Relaxed surfaces of K2Sc9Te12 (P-31m)

Miller indices refer to the conventional cell with roughly a = 7.2 Å, c = 15.2 Å. A slab's termination, or an adsorbate's site, needn't be the most stable one. Unless it was free, the lattice is the bulk crystal's, which may come from another functional.

A (0001) slab (K2Sc9Te12), relaxed in r2SCAN+rVV10:
23
Lattice="7.2606 0 0 -3.6303 6.2879 0 0 0 30.6233" pbc="T T F"
K 0 4.192 8.047
Te 2.406 0.024 10.29
Te 6.036 2.071 10.29
Te 2.449 4.192 10.29
Sc 0 0 11.856
Sc 3.63 2.096 11.855
Sc 0 4.192 11.877
Te 4.841 0.003 13.627
Te 1.212 2.094 13.627
Te 4.838 4.191 13.627
Sc 0 0 15.312
Sc 3.63 2.096 15.318
Sc 0 4.192 15.305
Te -1.208 2.097 16.996
Te 2.418 4.194 16.996
Te -1.211 6.285 16.996
Sc 3.63 2.096 18.747
Sc 0 0 18.767
Sc 0 4.192 18.768
Te 1.182 2.096 20.334
Te -2.406 4.217 20.334
Te 1.224 6.263 20.334
K 3.63 2.096 22.576

A (0001) slab with Sc9Te12 beyond the crystal's formula (K6Sc36Te48), relaxed in r2SCAN+rVV10:
90
Lattice="7.2606 0 0 0 12.5758 0 0 0 45.6866" pbc="T T F"
K 7.244 8.383 7.942
Te 6.061 2.096 10.262
Te 2.427 4.194 10.259
Te 6.045 6.277 10.296
Te 2.437 8.384 10.285
Te 6.045 10.491 10.296
Te 2.427 12.574 10.259
Sc 0.023 0.028 11.779
Sc 3.641 2.096 11.757
Sc 0.023 4.164 11.78
Sc 3.615 6.261 11.807
Sc 3.615 10.507 11.807
Sc 0.002 8.384 11.862
Te 4.852 0.006 13.612
Te 1.228 2.097 13.618
Te 4.852 4.186 13.612
Te 1.21 6.279 13.623
Te 4.828 8.384 13.617
Te 1.211 10.489 13.623
Sc 0.006 0.009 15.313
Sc 3.643 2.096 15.316
Sc 0.006 4.183 15.316
Sc 3.634 6.279 15.309
Sc 7.258 8.384 15.308
Sc 3.634 10.489 15.312
Te 2.423 0.004 16.996
Te 6.057 2.094 17
Te 2.427 4.191 16.996
Te 6.053 6.285 16.993
Te 2.426 8.382 16.99
Te 6.057 10.486 16.993
Sc 0.004 8.383 18.746
Sc 0.006 0.001 18.773
Sc 3.638 2.096 18.757
Sc 0.007 4.192 18.756
Sc 3.635 6.288 18.767
Sc 3.635 10.481 18.75
Te 1.21 2.086 20.332
Te 4.84 4.205 20.331
Te 1.227 6.291 20.328
Te 4.839 8.374 20.326
Te 1.208 10.487 20.326
Te 4.858 12.574 20.332
K 3.634 2.098 22.844
K 0.003 4.193 22.844
K 7.257 8.382 22.842
K 3.627 10.478 22.843
Te 2.403 0.002 25.355
Te 6.052 2.089 25.36
Te 2.422 4.202 25.361
Te 6.034 6.285 25.359
Te 2.421 8.37 25.356
Te 6.051 10.49 25.354
Sc 7.255 -0.001 26.914
Sc 3.626 2.095 26.937
Sc 7.257 4.192 26.94
Sc 3.626 6.288 26.92
Sc 7.254 8.384 26.931
Sc 3.623 10.48 26.93
Te 1.204 2.09 28.693
Te 4.834 4.194 28.697
Te 1.208 6.291 28.693
Te 4.833 8.385 28.69
Te 1.203 10.482 28.687
Te 4.837 12.572 28.69
Sc 3.626 2.087 30.375
Sc 0.003 4.191 30.378
Sc 3.626 6.296 30.378
Sc 7.255 8.392 30.371
Sc 3.617 10.479 30.371
Sc 7.255 12.567 30.374
Te 6.05 2.087 32.064
Te 2.433 4.191 32.07
Te 6.051 6.297 32.064
Te 2.408 8.39 32.074
Te 6.032 10.479 32.068
Te 2.409 12.569 32.074
Sc 7.259 4.192 33.824
Sc 3.646 2.068 33.879
Sc 3.646 6.315 33.88
Sc 7.237 8.412 33.907
Sc 3.619 10.479 33.929
Sc 7.237 12.547 33.907
Te 4.834 0.002 35.428
Te 1.215 2.085 35.391
Te 4.824 4.192 35.402
Te 1.216 6.298 35.391
Te 4.834 8.381 35.428
Te 1.199 10.48 35.424
K 0.016 4.192 37.745

A (0001) slab with Sc9Te12 beyond the crystal's formula (K2Sc18Te24), relaxed in r2SCAN+rVV10:
44
Lattice="7.2606 0 0 -3.6303 6.2879 0 0 0 40.656" pbc="T T F"
Te 2.42 0 7.731
Te -1.21 2.096 7.731
Te 2.42 4.192 7.731
Sc 0 0 9.203
Sc 3.63 2.096 9.204
Sc 0 4.192 9.204
Te 4.84 0 11.091
Te 1.21 2.096 11.091
Te -2.42 4.192 11.091
Sc 0 0 12.791
Sc 3.63 2.096 12.795
Sc 0 4.192 12.795
Te 2.418 0 14.481
Te -1.209 2.094 14.481
Te 2.421 4.194 14.481
Sc 3.63 2.096 16.245
Sc 0 4.192 16.245
Sc 0 0 16.26
Te 4.853 0 17.818
Te 1.204 2.085 17.818
Te -2.427 4.203 17.818
K 3.63 2.096 20.328
K 0 4.192 20.328
Te 2.407 0 22.838
Te -1.204 2.085 22.838
Te 2.427 4.203 22.838
Sc 0 0 24.396
Sc 3.63 2.096 24.411
Sc 0 4.192 24.411
Te 4.843 0 26.175
Te 1.209 2.094 26.175
Te -2.421 4.194 26.175
Sc 0 0 27.865
Sc 3.63 2.096 27.861
Sc 0 4.192 27.861
Te 2.421 0 29.565
Te -1.21 2.096 29.565
Te 2.42 4.192 29.565
Sc 0 0 31.453
Sc 3.63 2.096 31.452
Sc 0 4.192 31.452
Te 4.84 0 32.925
Te 1.21 2.096 32.925
Te -2.42 4.192 32.925

A (0001) slab with K2 beyond the crystal's formula (K6Sc18Te24), relaxed in r2SCAN+rVV10:
48
Lattice="7.2606 0 0 0 12.5758 0 0 0 30.6233" pbc="T T F"
K 0 8.374 7.931
K 3.677 10.774 7.938
K 0.017 3.947 7.976
Te 2.452 8.399 10.246
Te 2.38 0.044 10.315
Te 6.017 2.05 10.321
Te 2.444 4.197 10.272
Te 6.054 6.261 10.259
Te 6.064 10.49 10.295
Sc 3.628 6.289 11.84
Sc 7.256 0.001 11.891
Sc 3.612 2.11 11.869
Sc 0.015 4.17 11.875
Sc 0.019 8.372 11.876
Sc 3.615 10.5 11.889
Te 4.834 0.004 13.639
Te 1.212 2.102 13.647
Te 4.845 4.205 13.625
Te 1.219 6.285 13.618
Te 4.84 8.375 13.609
Te 1.203 10.468 13.631
Sc 0 0 15.312
Sc 3.636 2.109 15.323
Sc 0.005 4.204 15.319
Sc 3.63 6.288 15.312
Sc 7.256 8.372 15.304
Sc 3.625 10.466 15.301
Te 6.058 2.107 16.993
Te 2.421 4.201 17.014
Te 6.042 6.291 17.006
Te 2.416 8.371 16.998
Te 6.049 10.474 16.977
Te 2.427 12.572 16.984
Sc 0.005 -0.001 18.733
Sc 3.645 2.075 18.735
Sc 7.242 4.204 18.747
Sc 7.245 8.406 18.749
Sc 3.633 6.287 18.784
Sc 3.648 10.466 18.754
Te 1.196 2.086 20.328
Te 1.244 10.526 20.302
Te 4.88 12.531 20.308
Te 4.808 4.176 20.377
Te 1.206 6.315 20.364
Te 4.817 8.378 20.352
K 7.244 8.629 22.647
K 3.584 1.802 22.685
K 0 4.202 22.692
